Relaxed structures from a DFT study of Mo on Co's site at the prismatic ⟨a⟩ edge dislocation in Co (P63/mmc)

They can include metastable forms and reference structures, such as a clean host or a free molecule. Learned potentials proposed many of the starting structures, and made any amorphous part.

The defect in the dipole's cell (Co647Mo, net moment 1067.8 μB), relaxed in RPBE with the first 420 atoms held:
648
Lattice="34.2018 0 0 1.196 26.1624 0 0 0 8.156" pbc="T T T"
Co 23.13 1.136 0.001
Co 25.724 1.114 0.001
Co 20.522 1.218 0.001
Co 28.325 1.156 0.001
Co 30.947 1.248 0.001
Co 17.907 1.325 0.001
Co 15.282 1.448 0.001
Co 33.582 1.363 0.001
Co 12.645 1.569 0.001
Co 10.004 1.654 0.001
Co 21.863 3.33 0.001
Co 24.433 3.286 0.001
Co 27.003 3.29 0.001
Co 29.584 3.343 0.001
Co 19.279 3.416 0.001
Co 32.184 3.433 0.001
Co 0.604 3.548 0.001
Co 16.681 3.523 0.001
Co 14.055 3.643 0.001
Co 3.256 3.677 0.001
Co 5.948 3.788 0.001
Co 8.689 3.794 0.001
Co 11.393 3.764 0.001
Co 20.625 5.539 0.001
Co 23.17 5.476 0.001
Co 25.712 5.454 0
Co 28.258 5.478 0
Co 30.814 5.542 0
Co 18.069 5.632 0.001
Co 33.387 5.639 0
Co 15.489 5.74 0.001
Co 1.791 5.756 0
Co 4.462 5.893 0
Co 12.86 5.859 0.001
Co 7.307 5.96 0.001
Co 10.089 5.976 0.001
Co 24.451 7.643 0
Co 26.961 7.641 0
Co 21.945 7.691 0.001
Co 29.471 7.686 0
Co 19.448 7.778 0.001
Co 31.973 7.774 0
Co 16.964 7.889 0.001
Co 34.456 7.896 0.001
Co 14.511 8.026 0.001
Co 2.693 8.055 0.001
Co 12.108 8.194 0.001
Co 5.075 8.252 0.001
Co 7.418 8.374 0.002
Co 9.756 8.363 0.001
Co 25.699 9.824 0
Co 28.177 9.848 0
Co 20.755 9.941 0.001
Co 23.222 9.857 0
Co 30.647 9.928 0
Co 33.101 10.05 0.001
Co 18.301 10.056 0.001
Co 1.332 10.203 0.001
Co 15.864 10.191 0.001
Co 13.442 10.341 0.001
Co 24.464 12.03 0
Co 26.921 12.021 0
Co 22.016 12.106 0.001
Co 29.372 12.085 0
Co 19.579 12.227 0.001
Co 31.811 12.207 0.001
Co 17.148 12.363 0.001
Co 25.688 14.207 0
Co 28.122 14.243 0
Co 23.255 14.27 0
Co 20.83 14.395 0.001
Co 30.55 14.361 0
Co 18.404 14.535 0.001
Co 24.494 16.426 0
Co 26.886 16.402 0
Co 29.284 16.504 0
Co 22.092 16.554 0.001
Co 19.679 16.699 0.001
Co 17.246 16.829 0.001
Co 23.391 18.729 0.001
Co 25.705 18.685 0
Co 28.006 18.699 0
Co 30.348 18.81 0.001
Co 21.021 18.854 0.001
Co 18.587 18.973 0.001
Co 22.736 20.983 0.001
Co 25.505 20.987 0.001
Co 28.481 20.964 0.001
Co 31.164 21.04 0.001
Co 20.099 21.076 0.001
Co 17.513 21.182 0.001
Co 24.211 23.03 0.001
Co 26.966 22.966 0.001
Co 21.553 23.127 0.001
Co 29.68 23.074 0.001
Co 18.925 23.246 0.001
Co 32.335 23.191 0.001
Co 16.319 23.366 0.001
Co 25.616 25.117 0.001
Co 28.252 25.14 0.001
Co 22.968 25.197 0.001
Co 30.901 25.236 0.001
Co 20.338 25.301 0.001
Co 17.711 25.425 0.001
Co 33.546 25.354 0.001
Co 15.089 25.548 0.001
Co 21.805 0.52 2.04
Co 24.421 0.459 2.04
Co 27.035 0.479 2.04
Co 19.189 0.621 2.04
Co 29.657 0.562 2.04
Co 16.566 0.744 2.04
Co 32.291 0.679 2.04
Co 13.939 0.867 2.04
Co 11.309 0.97 2.04
Co 23.138 2.623 2.04
Co 25.718 2.604 2.04
Co 28.304 2.644 2.04
Co 20.552 2.698 2.04
Co 30.901 2.732 2.04
Co 17.96 2.802 2.04
Co 33.513 2.845 2.04
Co 15.352 2.922 2.04
Co 1.942 2.969 2.04
Co 12.724 3.042 2.04
Co 4.597 3.087 2.04
Co 10.064 3.137 2.04
Co 7.308 3.195 2.04
Co 21.884 4.802 2.04
Co 24.435 4.759 2.039
Co 26.988 4.764 2.04
Co 29.547 4.817 2.04
Co 19.329 4.884 2.04
Co 32.116 4.905 2.04
Co 0.498 5.011 2.04
Co 16.766 4.986 2.04
Co 3.113 5.12 2.04
Co 14.178 5.092 2.04
Co 5.794 5.2 2.04
Co 8.76 5.176 2.04
Co 11.54 5.184 2.04
Co 23.183 6.936 2.039
Co 25.704 6.915 2.039
Co 28.227 6.94 2.039
Co 20.671 6.998 2.04
Co 30.746 7.003 2.039
Co 18.172 7.089 2.04
Co 33.251 7.098 2.04
Co 1.523 7.213 2.04
Co 15.695 7.195 2.04
Co 3.937 7.349 2.04
Co 13.263 7.314 2.04
Co 10.896 7.438 2.04
Co 6.281 7.463 2.041
Co 8.582 7.479 2.041
Co 21.96 9.141 2.04
Co 24.448 9.093 2.039
Co 26.944 9.091 2.039
Co 29.437 9.137 2.039
Co 19.489 9.227 2.04
Co 31.914 9.225 2.04
Co 17.037 9.339 2.04
Co 34.367 9.346 2.04
Co 2.593 9.495 2.04
Co 14.605 9.47 2.04
Co 12.192 9.616 2.04
Co 23.212 11.297 2.04
Co 25.688 11.263 2.039
Co 28.169 11.288 2.039
Co 20.752 11.383 2.04
Co 30.635 11.369 2.039
Co 18.31 11.501 2.04
Co 33.081 11.494 2.04
Co 15.879 11.634 2.04
Co 26.918 13.445 2.039
Co 21.997 13.539 2.04
Co 24.45 13.456 2.039
Co 29.378 13.515 2.039
Co 31.818 13.644 2.04
Co 19.564 13.668 2.04
Co 17.136 13.806 2.04
Co 25.687 15.6 2.039
Co 28.112 15.644 2.039
Co 23.259 15.68 2.039
Co 20.842 15.829 2.04
Co 30.534 15.785 2.04
Co 18.42 15.979 2.04
Co 24.53 17.805 2.039
Co 26.868 17.79 2.039
Co 29.211 17.906 2.04
Co 22.177 17.977 2.04
Co 19.773 18.144 2.04
Co 24.181 20.189 2.04
Co 26.966 20.205 2.04
Co 21.416 20.31 2.04
Co 29.812 20.266 2.04
Co 18.789 20.428 2.04
Co 22.882 22.404 2.04
Co 25.585 22.369 2.04
Co 28.327 22.375 2.04
Co 20.222 22.526 2.04
Co 31.02 22.483 2.04
Co 17.597 22.646 2.04
Co 24.272 24.513 2.04
Co 26.94 24.482 2.04
Co 21.631 24.599 2.04
Co 29.596 24.552 2.04
Co 18.995 24.721 2.04
Co 32.25 24.669 2.04
Co 16.37 24.843 2.04
Co 23.13 1.136 4.079
Co 25.724 1.114 4.079
Co 20.522 1.218 4.079
Co 28.325 1.156 4.079
Co 30.947 1.248 4.079
Co 17.907 1.325 4.079
Co 15.282 1.448 4.079
Co 33.582 1.363 4.079
Co 12.645 1.569 4.079
Co 10.004 1.654 4.079
Co 21.863 3.33 4.079
Co 24.433 3.286 4.079
Co 27.003 3.29 4.079
Co 29.584 3.343 4.079
Co 19.279 3.416 4.079
Co 32.184 3.433 4.079
Co 0.604 3.548 4.078
Co 16.681 3.523 4.079
Co 14.055 3.643 4.079
Co 3.256 3.677 4.079
Co 5.948 3.788 4.079
Co 8.689 3.794 4.079
Co 11.393 3.764 4.079
Co 20.625 5.539 4.079
Co 23.17 5.476 4.079
Co 25.712 5.454 4.078
Co 28.258 5.478 4.078
Co 30.814 5.542 4.078
Co 18.069 5.632 4.079
Co 33.387 5.639 4.078
Co 15.489 5.74 4.079
Co 1.791 5.756 4.078
Co 4.462 5.893 4.078
Co 12.86 5.859 4.079
Co 7.307 5.96 4.079
Co 10.089 5.976 4.079
Co 24.451 7.643 4.078
Co 26.961 7.641 4.078
Co 21.945 7.691 4.079
Co 29.471 7.686 4.078
Co 19.448 7.778 4.079
Co 31.973 7.774 4.078
Co 16.964 7.889 4.079
Co 34.456 7.897 4.079
Co 14.511 8.026 4.079
Co 2.693 8.055 4.079
Co 12.108 8.194 4.079
Co 5.075 8.252 4.079
Co 7.418 8.374 4.08
Co 9.756 8.363 4.079
Co 25.699 9.824 4.078
Co 28.177 9.848 4.078
Co 20.755 9.941 4.079
Co 23.222 9.857 4.078
Co 30.647 9.928 4.078
Co 33.101 10.05 4.079
Co 18.301 10.056 4.079
Co 1.332 10.203 4.079
Co 15.864 10.191 4.079
Co 13.442 10.341 4.079
Co 24.464 12.03 4.078
Co 26.921 12.021 4.078
Co 22.016 12.106 4.079
Co 29.372 12.085 4.078
Co 19.579 12.227 4.079
Co 31.811 12.207 4.079
Co 17.148 12.363 4.079
Co 25.688 14.207 4.078
Co 28.122 14.243 4.078
Co 23.255 14.27 4.078
Co 20.83 14.395 4.079
Co 30.55 14.361 4.078
Co 18.404 14.535 4.079
Co 24.494 16.426 4.078
Co 26.886 16.402 4.078
Co 29.284 16.504 4.078
Co 22.092 16.554 4.079
Co 19.679 16.699 4.079
Co 17.246 16.829 4.079
Co 23.391 18.729 4.079
Co 25.705 18.685 4.078
Co 28.006 18.699 4.078
Co 30.348 18.81 4.079
Co 21.021 18.854 4.079
Co 18.587 18.973 4.079
Co 22.736 20.983 4.079
Co 25.505 20.987 4.079
Co 28.481 20.964 4.079
Co 31.164 21.04 4.079
Co 20.099 21.076 4.079
Co 17.513 21.182 4.079
Co 24.211 23.03 4.079
Co 26.966 22.966 4.079
Co 21.553 23.127 4.079
Co 29.68 23.074 4.079
Co 18.925 23.246 4.079
Co 32.335 23.191 4.079
Co 16.319 23.366 4.079
Co 25.616 25.117 4.079
Co 28.252 25.14 4.079
Co 22.968 25.197 4.079
Co 30.901 25.236 4.079
Co 20.338 25.301 4.079
Co 17.711 25.425 4.079
Co 33.546 25.354 4.079
Co 15.089 25.548 4.079
Co 21.805 0.52 6.118
Co 24.421 0.459 6.118
Co 27.035 0.479 6.118
Co 19.189 0.621 6.118
Co 29.657 0.562 6.118
Co 16.566 0.744 6.118
Co 32.291 0.679 6.118
Co 13.939 0.867 6.118
Co 11.309 0.97 6.118
Co 23.138 2.623 6.118
Co 25.718 2.604 6.118
Co 28.304 2.644 6.118
Co 20.552 2.698 6.118
Co 30.901 2.732 6.118
Co 17.96 2.802 6.118
Co 33.513 2.845 6.118
Co 15.352 2.922 6.118
Co 1.942 2.969 6.118
Co 12.724 3.042 6.118
Co 4.597 3.087 6.118
Co 10.064 3.137 6.118
Co 7.308 3.195 6.118
Co 21.884 4.802 6.118
Co 24.435 4.759 6.117
Co 26.988 4.764 6.118
Co 29.547 4.817 6.118
Co 19.329 4.884 6.118
Co 32.116 4.905 6.118
Co 0.498 5.011 6.118
Co 16.766 4.986 6.118
Co 3.113 5.12 6.118
Co 14.178 5.092 6.118
Co 5.794 5.2 6.118
Co 8.76 5.176 6.118
Co 11.54 5.184 6.118
Co 23.183 6.936 6.117
Co 25.704 6.915 6.117
Co 28.227 6.94 6.117
Co 20.671 6.998 6.118
Co 30.746 7.003 6.117
Co 18.172 7.089 6.118
Co 33.251 7.098 6.118
Co 1.523 7.213 6.118
Co 15.695 7.195 6.118
Co 3.937 7.349 6.118
Co 13.263 7.314 6.118
Co 10.896 7.438 6.118
Co 6.281 7.463 6.119
Co 8.582 7.479 6.119
Co 21.96 9.141 6.118
Co 24.448 9.093 6.117
Co 26.944 9.091 6.117
Co 29.437 9.137 6.117
Co 19.489 9.227 6.118
Co 31.914 9.225 6.118
Co 17.037 9.339 6.118
Co 34.367 9.346 6.118
Co 2.593 9.495 6.118
Co 14.605 9.47 6.118
Co 12.192 9.616 6.118
Co 23.212 11.297 6.118
Co 25.688 11.263 6.117
Co 28.169 11.288 6.117
Co 20.752 11.383 6.118
Co 30.635 11.369 6.117
Co 18.31 11.501 6.118
Co 33.081 11.494 6.118
Co 15.879 11.634 6.118
Co 26.918 13.445 6.117
Co 21.997 13.539 6.118
Co 24.45 13.456 6.117
Co 29.378 13.515 6.117
Co 31.818 13.644 6.118
Co 19.564 13.668 6.118
Co 17.136 13.806 6.118
Co 25.687 15.6 6.117
Co 28.112 15.644 6.117
Co 23.259 15.68 6.117
Co 20.842 15.829 6.118
Co 30.534 15.785 6.118
Co 18.42 15.979 6.118
Co 24.53 17.805 6.117
Co 26.868 17.79 6.117
Co 29.211 17.906 6.117
Co 22.177 17.977 6.118
Co 19.773 18.144 6.118
Co 24.181 20.189 6.118
Co 26.966 20.205 6.118
Co 21.416 20.31 6.118
Co 29.812 20.266 6.118
Co 18.789 20.428 6.118
Co 22.882 22.404 6.118
Co 25.585 22.369 6.118
Co 28.327 22.375 6.118
Co 20.222 22.526 6.118
Co 31.02 22.483 6.118
Co 17.597 22.646 6.118
Co 24.272 24.513 6.118
Co 26.94 24.482 6.118
Co 21.631 24.599 6.118
Co 29.596 24.552 6.118
Co 18.995 24.721 6.118
Co 32.25 24.669 6.118
Co 16.37 24.843 6.118
Co 2.027 1.491 0.001
Co 4.681 1.609 0.001
Co 7.336 1.68 0.001
Co 3.75 10.371 0.002
Co 6.172 10.513 0.002
Co 11.025 10.486 0.002
Co 8.597 10.562 0.002
Co 34.24 12.359 0.001
Co 2.465 12.514 0.001
Co 14.72 12.501 0.001
Co 4.904 12.639 0.001
Co 12.286 12.628 0.001
Co 7.365 12.711 0.003
Co 9.834 12.704 0.001
Co 32.974 14.515 0.001
Co 1.202 14.665 0.001
Co 15.973 14.668 0.001
Co 3.649 14.791 0.003
Co 13.531 14.785 0.001
Co 6.111 14.864 0.003
Co 8.596 14.891 0.003
Co 11.069 14.869 0.003
Co 31.691 16.664 0.001
Co 34.118 16.813 0.001
Co 2.369 16.936 0.003
Co 14.794 16.94 0.001
Co 7.337 17.043 0.029
Co 12.322 17.026 0.003
Co 32.758 18.947 0.002
Co 1.024 19.063 0.002
Co 16.112 19.08 0.002
Co 3.523 19.161 0.003
Co 6.027 19.237 0.03
Co 11.109 19.232 0.003
Co 13.617 19.17 0.001
Co 8.603 19.263 0.03
Co 33.777 21.15 0.002
Co 2.155 21.26 0.003
Co 14.954 21.285 0.001
Co 4.721 21.353 0.003
Co 9.855 21.415 0.003
Co 12.404 21.368 0.003
Co 34.962 23.317 0.001
Co 3.37 23.434 0.002
Co 5.974 23.516 0.002
Co 11.147 23.548 0.002
Co 13.73 23.472 0.001
Co 8.562 23.558 0.002
Co 1.983 25.484 0.002
Co 4.62 25.599 0.001
Co 12.475 25.649 0.002
Co 7.243 25.683 0.001
Co 9.857 25.705 0.001
Co 0.73 0.807 2.04
Co 3.376 0.924 2.04
Co 6.025 1.021 2.04
Co 8.661 1.047 2.04
Co 5.001 9.654 2.041
Co 9.791 9.739 2.04
Co 7.399 9.759 2.041
Co 1.309 11.643 2.04
Co 3.732 11.796 2.04
Co 13.454 11.774 2.04
Co 6.161 11.916 2.041
Co 11.03 11.895 2.04
Co 8.596 11.955 2.041
Co 34.245 13.8 2.04
Co 14.706 13.942 2.04
Co 2.471 13.952 2.04
Co 4.908 14.071 2.041
Co 7.362 14.141 2.041
Co 9.821 14.131 2.041
Co 12.268 14.062 2.04
Co 32.951 15.956 2.04
Co 1.181 16.108 2.04
Co 15.982 16.112 2.04
Co 3.633 16.232 2.041
Co 13.529 16.226 2.04
Co 6.093 16.307 2.041
Co 8.595 16.333 2.041
Co 11.062 16.308 2.041
Co 31.589 18.102 2.04
Co 17.32 18.279 2.04
Co 34.024 18.262 2.041
Co 2.301 18.386 2.041
Co 14.838 18.389 2.04
Co 4.798 18.467 2.041
Co 7.32 18.523 2.041
Co 9.842 18.514 2.041
Co 12.343 18.475 2.041
Co 32.484 20.404 2.041
Co 16.212 20.536 2.04
Co 35.089 20.522 2.04
Co 3.463 20.619 2.04
Co 13.658 20.628 2.04
Co 6.022 20.7 2.041
Co 8.568 20.724 2.041
Co 11.111 20.689 2.041
Co 33.672 22.613 2.04
Co 2.091 22.729 2.04
Co 4.69 22.824 2.04
Co 12.419 22.838 2.04
Co 15 22.752 2.04
Co 7.276 22.875 2.04
Co 9.85 22.884 2.041
Co 34.895 24.798 2.04
Co 3.327 24.916 2.04
Co 5.952 25.006 2.04
Co 11.15 25.033 2.04
Co 13.757 24.951 2.04
Co 8.555 25.051 2.04
Co 2.027 1.491 4.079
Co 4.681 1.609 4.079
Co 7.336 1.68 4.079
Co 3.75 10.371 4.079
Co 6.172 10.514 4.08
Co 11.025 10.486 4.079
Co 8.597 10.562 4.079
Co 34.239 12.359 4.079
Co 2.465 12.514 4.079
Co 14.72 12.501 4.079
Co 4.904 12.639 4.08
Co 12.286 12.628 4.079
Co 7.365 12.711 4.078
Co 9.834 12.704 4.08
Co 32.974 14.515 4.079
Co 1.202 14.665 4.08
Co 15.973 14.668 4.079
Co 3.649 14.791 4.078
Co 13.531 14.785 4.08
Co 6.111 14.864 4.079
Co 8.596 14.891 4.079
Co 11.07 14.869 4.078
Co 31.691 16.664 4.079
Co 34.118 16.813 4.079
Co 2.369 16.936 4.078
Co 14.794 16.94 4.079
Co 4.852 17.029 4.092
Co 7.337 17.043 4.053
Co 12.322 17.026 4.078
Co 9.826 17.077 4.092
Co 32.757 18.947 4.079
Co 1.024 19.063 4.08
Co 16.112 19.08 4.079
Co 3.523 19.161 4.079
Co 6.027 19.238 4.053
Co 11.109 19.232 4.079
Co 13.617 19.17 4.079
Co 8.603 19.263 4.052
Co 33.777 21.15 4.079
Co 2.155 21.259 4.078
Co 14.954 21.285 4.079
Co 4.721 21.353 4.079
Co 7.291 21.389 4.091
Co 9.855 21.415 4.078
Co 12.404 21.368 4.078
Co 34.962 23.317 4.079
Co 3.37 23.434 4.079
Co 5.974 23.516 4.079
Co 11.147 23.548 4.079
Co 13.73 23.472 4.079
Co 8.562 23.558 4.079
Co 1.983 25.484 4.079
Co 4.62 25.599 4.079
Co 12.475 25.649 4.078
Co 7.243 25.683 4.08
Co 9.857 25.705 4.079
Co 0.729 0.808 6.118
Co 3.376 0.926 6.118
Co 6.025 1.023 6.118
Co 8.662 1.049 6.118
Co 5 9.653 6.118
Co 9.791 9.739 6.118
Co 7.399 9.758 6.119
Co 1.308 11.643 6.118
Co 3.73 11.793 6.118
Co 13.455 11.773 6.118
Co 6.16 11.912 6.118
Co 11.032 11.892 6.118
Co 8.597 11.951 6.118
Co 34.244 13.799 6.118
Co 14.707 13.941 6.118
Co 2.469 13.95 6.118
Co 4.905 14.064 6.119
Co 7.363 14.128 6.119
Co 9.825 14.124 6.119
Co 12.27 14.06 6.118
Co 32.95 15.955 6.118
Co 1.178 16.107 6.118
Co 15.984 16.112 6.118
Co 3.626 16.229 6.119
Co 13.533 16.226 6.118
Co 6.087 16.274 6.119
Co 8.602 16.301 6.119
Co 11.07 16.305 6.118
Co 31.588 18.103 6.118
Co 17.321 18.279 6.118
Co 34.02 18.262 6.119
Co 2.291 18.388 6.119
Co 14.842 18.389 6.118
Co 4.764 18.479 6.119
Mo 7.32 18.527 6.118
Co 9.876 18.526 6.119
Co 12.354 18.476 6.118
Co 32.483 20.404 6.118
Co 16.213 20.536 6.118
Co 35.086 20.523 6.119
Co 3.452 20.626 6.119
Co 13.662 20.63 6.118
Co 5.993 20.724 6.118
Co 8.596 20.749 6.119
Co 11.124 20.697 6.119
Co 33.67 22.613 6.118
Co 2.087 22.732 6.118
Co 4.681 22.834 6.119
Co 12.423 22.841 6.118
Co 15.002 22.753 6.118
Co 7.276 22.884 6.119
Co 9.858 22.894 6.119
Co 34.894 24.799 6.118
Co 3.324 24.921 6.119
Co 5.951 25.01 6.118
Co 11.152 25.037 6.118
Co 13.758 24.952 6.118
Co 8.556 25.054 6.118
Co 4.852 17.029 8.146
Co 9.825 17.077 8.146
Co 7.291 21.389 8.146

The defect in the perfect supercell (Co255Mo, net moment 418.2 μB), relaxed in RPBE with the first 38 atoms held:
256
Lattice="20.1267 0 0 10.0633 17.4302 0 0 0 8.156" pbc="T T T"
Co 10.063 1.453 0
Co 10.063 5.81 0
Co 8.805 7.989 0
Co 11.321 7.989 0
Co 15.095 10.168 0
Co 25.159 10.168 0
Co 18.869 12.346 0
Co 21.385 12.346 0
Co 20.127 14.525 0
Co 10.063 2.905 2.039
Co 10.063 7.263 2.039
Co 6.29 9.441 2.039
Co 13.837 9.441 2.039
Co 17.611 11.62 2.039
Co 20.127 11.62 2.039
Co 22.643 11.62 2.039
Co 18.869 13.799 2.039
Co 21.385 13.799 2.039
Co 20.127 15.978 2.039
Co 10.063 1.453 4.078
Co 10.063 5.81 4.078
Co 8.805 7.989 4.078
Co 11.321 7.989 4.078
Co 15.095 10.168 4.078
Co 25.159 10.168 4.078
Co 18.869 12.346 4.078
Co 21.385 12.346 4.078
Co 20.127 14.525 4.078
Co 10.063 2.905 6.117
Co 10.063 7.263 6.117
Co 6.29 9.441 6.117
Co 13.837 9.441 6.117
Co 17.611 11.62 6.117
Co 20.127 11.62 6.117
Co 22.643 11.62 6.117
Co 18.869 13.799 6.117
Co 21.385 13.799 6.117
Co 20.127 15.978 6.117
Co 2.563 1.449 0
Co 5.049 1.452 -0.001
Co 7.556 1.454 0
Co 12.574 1.455 0
Co 15.081 1.452 0
Co 17.569 1.451 0
Mo 20.128 1.453 0.001
Co 3.784 3.637 0
Co 6.295 3.634 0
Co 8.808 3.633 0
Co 11.322 3.633 0
Co 13.835 3.634 0
Co 16.346 3.638 0
Co 21.406 3.672 0
Co 5.037 5.814 0
Co 7.55 5.812 0
Co 12.579 5.812 0
Co 15.093 5.814 0
Co 17.606 5.826 -0.001
Co 20.128 5.825 0
Co 22.651 5.825 -0.001
Co 6.292 7.991 0
Co 13.837 7.99 0
Co 16.35 7.996 0
Co 18.869 7.996 0
Co 21.388 7.996 0
Co 23.906 7.995 0
Co 7.55 10.168 0
Co 10.065 10.167 0
Co 12.58 10.167 0
Co 17.612 10.17 0
Co 20.128 10.171 0
Co 22.644 10.17 0
Co 8.807 12.343 0
Co 11.324 12.343 0
Co 13.842 12.34 0
Co 16.356 12.346 0
Co 23.901 12.347 0
Co 26.415 12.341 0
Co 10.066 14.516 0
Co 12.591 14.513 0
Co 15.102 14.522 0
Co 17.615 14.525 0
Co 22.642 14.525 0
Co 25.156 14.522 0
Co 27.667 14.513 0
Co 13.852 16.697 0
Co 16.361 16.703 0
Co 18.872 16.704 0
Co 21.385 16.704 0
Co 23.896 16.703 0
Co 26.406 16.698 0
Co 28.909 16.667 0.002
Co 3.784 0.721 2.039
Co 6.294 0.724 2.039
Co 8.805 0.725 2.04
Co 11.318 0.726 2.04
Co 13.83 0.725 2.039
Co 16.34 0.722 2.041
Co 2.506 2.899 2.026
Co 5.029 2.903 2.04
Co 7.546 2.904 2.039
Co 12.578 2.905 2.039
Co 15.094 2.904 2.04
Co 17.618 2.899 2.027
Co 3.771 5.083 2.04
Co 6.287 5.082 2.039
Co 8.803 5.083 2.039
Co 11.319 5.084 2.039
Co 13.835 5.083 2.038
Co 16.352 5.083 2.04
Co 18.864 5.095 2.04
Co 21.385 5.095 2.039
Co 5.03 7.262 2.039
Co 7.546 7.261 2.039
Co 12.578 7.262 2.039
Co 15.093 7.262 2.039
Co 17.607 7.267 2.039
Co 20.125 7.269 2.04
Co 22.642 7.267 2.039
Co 8.804 9.44 2.039
Co 11.32 9.44 2.039
Co 16.351 9.442 2.04
Co 18.867 9.444 2.039
Co 21.384 9.444 2.039
Co 23.899 9.442 2.04
Co 7.547 11.619 2.039
Co 10.062 11.619 2.039
Co 12.578 11.619 2.039
Co 15.095 11.618 2.04
Co 25.156 11.618 2.04
Co 8.804 13.799 2.04
Co 11.32 13.799 2.04
Co 13.839 13.793 2.039
Co 16.354 13.796 2.039
Co 23.897 13.797 2.039
Co 26.411 13.794 2.039
Co 10.062 15.986 2.027
Co 12.587 15.968 2.04
Co 15.1 15.972 2.04
Co 17.613 15.975 2.039
Co 22.639 15.976 2.039
Co 25.151 15.974 2.04
Co 27.664 15.969 2.041
Co 1.283 0.71 2.064
Co 18.843 0.711 2.064
Co 20.125 2.934 2.064
Co 2.53 1.461 4.078
Co 5.039 1.454 4.078
Co 7.552 1.454 4.078
Co 12.578 1.454 4.078
Co 15.091 1.454 4.078
Co 17.602 1.461 4.078
Co 20.129 1.454 4.078
Co 3.778 3.633 4.077
Co 6.292 3.633 4.078
Co 8.807 3.632 4.078
Co 11.323 3.633 4.078
Co 13.838 3.633 4.078
Co 16.354 3.633 4.078
Co 18.859 3.639 4.077
Co 21.399 3.639 4.078
Co 5.034 5.812 4.078
Co 7.549 5.811 4.078
Co 12.58 5.812 4.078
Co 15.096 5.812 4.078
Co 17.61 5.816 4.078
Co 20.129 5.812 4.078
Co 22.647 5.816 4.078
Co 6.291 7.99 4.078
Co 13.838 7.99 4.078
Co 16.353 7.992 4.078
Co 18.87 7.992 4.078
Co 21.387 7.992 4.078
Co 23.904 7.992 4.078
Co 7.55 10.169 4.078
Co 10.065 10.168 4.078
Co 12.58 10.168 4.078
Co 17.612 10.169 4.078
Co 20.128 10.169 4.078
Co 22.644 10.17 4.078
Co 8.808 12.347 4.078
Co 11.323 12.346 4.078
Co 13.84 12.345 4.078
Co 16.355 12.346 4.078
Co 23.902 12.348 4.078
Co 26.418 12.345 4.078
Co 10.066 14.525 4.078
Co 12.585 14.521 4.078
Co 15.099 14.524 4.078
Co 17.613 14.526 4.078
Co 22.644 14.526 4.078
Co 25.159 14.525 4.078
Co 27.674 14.521 4.078
Co 11.323 16.691 4.078
Co 13.84 16.705 4.078
Co 16.357 16.704 4.078
Co 18.872 16.704 4.078
Co 21.386 16.705 4.078
Co 23.901 16.705 4.078
Co 26.418 16.705 4.078
Co 28.935 16.692 4.079
Co 1.283 0.711 6.088
Co 3.784 0.721 6.115
Co 6.294 0.724 6.117
Co 8.805 0.725 6.116
Co 11.318 0.725 6.117
Co 13.83 0.724 6.117
Co 16.34 0.722 6.116
Co 18.842 0.711 6.091
Co 2.506 2.899 6.127
Co 5.029 2.903 6.116
Co 7.546 2.904 6.117
Co 12.578 2.905 6.117
Co 15.094 2.903 6.116
Co 17.618 2.899 6.129
Co 20.125 2.933 6.088
Co 3.771 5.083 6.116
Co 6.287 5.082 6.117
Co 8.803 5.083 6.117
Co 11.319 5.084 6.117
Co 13.835 5.083 6.117
Co 16.352 5.083 6.116
Co 18.864 5.094 6.115
Co 21.385 5.095 6.115
Co 5.03 7.262 6.117
Co 7.546 7.261 6.117
Co 12.578 7.262 6.117
Co 15.093 7.262 6.117
Co 17.607 7.267 6.116
Co 20.125 7.269 6.115
Co 22.642 7.267 6.117
Co 8.804 9.44 6.117
Co 11.32 9.441 6.117
Co 16.351 9.442 6.116
Co 18.867 9.444 6.117
Co 21.384 9.444 6.117
Co 23.899 9.442 6.116
Co 7.546 11.619 6.117
Co 10.062 11.619 6.117
Co 12.578 11.618 6.117
Co 15.095 11.618 6.116
Co 25.156 11.618 6.116
Co 8.804 13.799 6.116
Co 11.32 13.799 6.116
Co 13.84 13.793 6.117
Co 16.354 13.796 6.117
Co 23.897 13.797 6.117
Co 26.411 13.793 6.117
Co 10.062 15.986 6.129
Co 12.587 15.968 6.115
Co 15.1 15.973 6.115
Co 17.612 15.975 6.117
Co 22.639 15.976 6.117
Co 25.151 15.973 6.116
Co 27.664 15.969 6.116
Co 18.852 3.673 8.154
Co 11.351 16.667 8.155
